Relaxed surfaces of Ba4Ir2O9 (P-62m)

Miller indices refer to the conventional cell with roughly a = 10.2 Å, c = 8.4 Å. A slab's termination, or an adsorbate's site, needn't be the most stable one. Unless it was free, the lattice is the bulk crystal's, which may come from another functional.

A (10-11) slab (24 Ba, 12 Ir and 54 O atoms, net moment 1.1 μB), relaxed in r2SCAN with the first 35 atoms held:
90
Lattice="10.0675 0 0 -5.0337 12.2212 0 0 0 29.2527" pbc="T T F"
O 0.812 2.623 12.242
O -1.598 8.719 12.263
Ir 0.001 0.875 12.463
Ba 1.722 5.127 12.537
O 4.161 11.14 12.632
O 6.636 5.008 12.654
Ba 3.248 1.547 13.147
O 8.445 1.622 13.224
O 0.866 7.815 13.154
O 5.9 7.661 13.305
O 4.154 4.114 13.531
Ir 5.033 6.015 13.547
Ba -3.41 10.212 13.544
O 5.766 0.307 14.01
Ba -1.624 6.454 14.137
O 0.812 0.621 14.207
O 3.436 6.754 14.193
Ba 6.62 2.998 14.626
O 0.812 5.376 15.046
O -1.598 11.464 15.06
Ba 3.41 11.764 15.115
O 5.766 5.689 15.243
O 4.154 1.882 15.722
Ba 1.624 8.006 15.709
Ir -0.001 12.203 15.706
O 0.866 10.557 15.947
O -1.622 4.375 16.029
Ba 3.248 4.45 16.105
O -4.168 10.403 16.099
O 6.636 0.988 16.599
O -0.873 7.077 16.62
Ba 1.722 0.869 16.716
Ir 0.001 5.122 16.79
O 0.812 3.373 17.011
O 3.436 9.499 16.989
O 1.158 6.678 7.994
Ba 1.655 9.213 8.774
O -1.504 5.563 8.966
O -4.092 11.601 9.041
Ba 3.308 5.395 9.183
Ir 0.088 6.272 9.493
O -0.734 8.184 9.553
O 0.93 4.536 9.681
Ba 1.459 2.017 9.757
O 3.417 10.551 9.944
O 5.859 4.527 9.955
Ba -1.956 10.421 10.154
O 9.212 1.05 10.543
O 1.708 7.25 10.499
Ir 5.03 11.349 10.648
Ba 6.866 7.022 10.728
O 3.432 3.382 10.785
O 5.822 9.546 10.87
Ba 8.338 3.564 10.986
O 0.712 9.921 11.099
O -0.667 6.122 11.496
Ir 0.046 8.098 11.487
Ba 6.885 0.04 11.638
Ir 5.04 4.128 11.614
O 4.292 6.091 11.584
O -3.283 12.211 11.571
O 5.78 2.391 11.815
Ba 3.43 8.633 12.076
O 5.753 3.593 17.445
Ba -1.708 9.561 17.395
Ir 5.021 1.848 17.653
O 1.777 6.033 17.651
Ba 6.878 5.951 17.655
O -0.775 12.107 17.672
Ir 5.062 10.078 17.757
O 4.388 12.037 17.796
O 5.666 8.314 18.016
Ba 8.362 2.458 18.246
O 3.402 2.55 18.446
O 0.833 8.626 18.399
Ba 1.799 11.179 18.534
Ir 0.024 6.849 18.596
O -0.848 4.94 18.704
O -3.526 11.074 18.749
O -1.521 7.586 19.245
O 5.78 1.445 19.307
Ba 3.144 7.797 19.255
Ba 1.479 3.97 19.529
O 0.824 1.557 19.633
O 4.168 10.155 19.594
Ir 5.016 12.009 19.828
Ba 3.186 0.524 20.086
O 8.433 0.54 20.16
O 1 6.524 20.183
O -4.09 11.711 21.29

A (10-11) slab (24 Ba, 12 Ir and 54 O atoms, net moment 0.3 μB), relaxed in r2SCAN with the first 32 atoms held:
90
Lattice="10.0675 0 0 -5.0337 12.2212 0 0 0 27.5998" pbc="T T F"
O 0.812 2.623 11.625
O -1.598 8.719 11.647
Ir 0.001 0.875 11.846
Ba 1.722 5.127 11.92
O 6.636 5.008 12.037
O 4.161 11.14 12.016
Ba 3.248 1.547 12.53
O 0.866 7.815 12.537
O 8.445 1.622 12.607
O 5.9 7.661 12.689
O 4.154 4.114 12.914
Ir 5.033 6.015 12.93
Ba -3.41 10.212 12.927
O 5.766 0.307 13.393
Ba -1.624 6.454 13.521
O 0.812 0.621 13.59
O 3.436 6.754 13.576
Ba 6.62 2.998 14.01
O 0.812 5.376 14.429
O -1.598 11.464 14.443
Ba 3.41 11.764 14.499
O 5.766 5.689 14.626
O 4.154 1.882 15.105
Ba 1.624 8.006 15.092
Ir -0.001 12.203 15.089
O 0.866 10.557 15.331
O -1.622 4.375 15.412
Ba 3.248 4.45 15.489
O -4.168 10.403 15.482
O 6.636 0.988 15.982
O -0.873 7.077 16.004
Ba 1.722 0.869 16.099
O -0.576 6.028 7.064
Ba 1.455 9.727 8.051
O -4.19 11.558 8.434
Ba 3.257 5.383 8.624
O 0.197 11.575 8.639
Ir -0.028 6.189 8.705
O 0.825 4.422 8.888
O -0.8 8.112 8.99
Ba 1.504 1.985 9.103
O 5.912 4.643 9.344
Ba -1.878 10.544 9.339
O 3.384 10.554 9.373
O 1.499 7.093 9.814
O 9.217 1.032 9.948
Ir 5.002 11.325 10.049
Ba 6.814 7.139 10.14
O 3.411 3.452 10.176
O 5.74 9.537 10.285
Ba 8.36 3.518 10.43
O 0.873 9.715 10.664
Ba 6.708 0.053 10.752
O -0.666 6.152 10.777
Ir 0.021 8.075 10.868
O -3.313 12.202 10.95
Ir 5.046 4.175 10.992
O 4.244 6.118 10.969
O 5.79 2.465 11.21
Ba 3.356 8.662 11.414
Ir -0.083 5.111 16.096
O 0.815 3.415 16.417
O 3.397 9.566 16.364
Ba -1.796 9.592 16.694
O 5.919 3.432 16.797
Ir 5.076 1.791 17.036
O 1.388 6.13 17.011
O -0.773 12.079 17.073
Ba 6.452 5.959 17.217
Ir 5.012 10.192 17.158
O 4.366 12.158 17.159
O 5.722 8.508 17.443
Ba 8.459 2.514 17.71
O 3.449 2.414 17.825
O 0.662 8.727 17.799
O 4.01 5.608 17.873
Ba 1.768 11.124 17.894
O -0.828 5.087 18.025
Ir -0.138 7.014 18.089
O -3.595 11.217 18.15
Ba 3.229 7.722 18.619
O 5.911 1.367 18.685
O -1.728 7.69 18.664
Ba 1.83 4.189 18.818
O 4.122 10.3 18.949
O 0.86 1.664 19.064
Ir 4.936 12.167 19.229
Ba 3.144 0.522 19.447
O 0.839 6.68 19.615
O 9.338 0.182 20.826
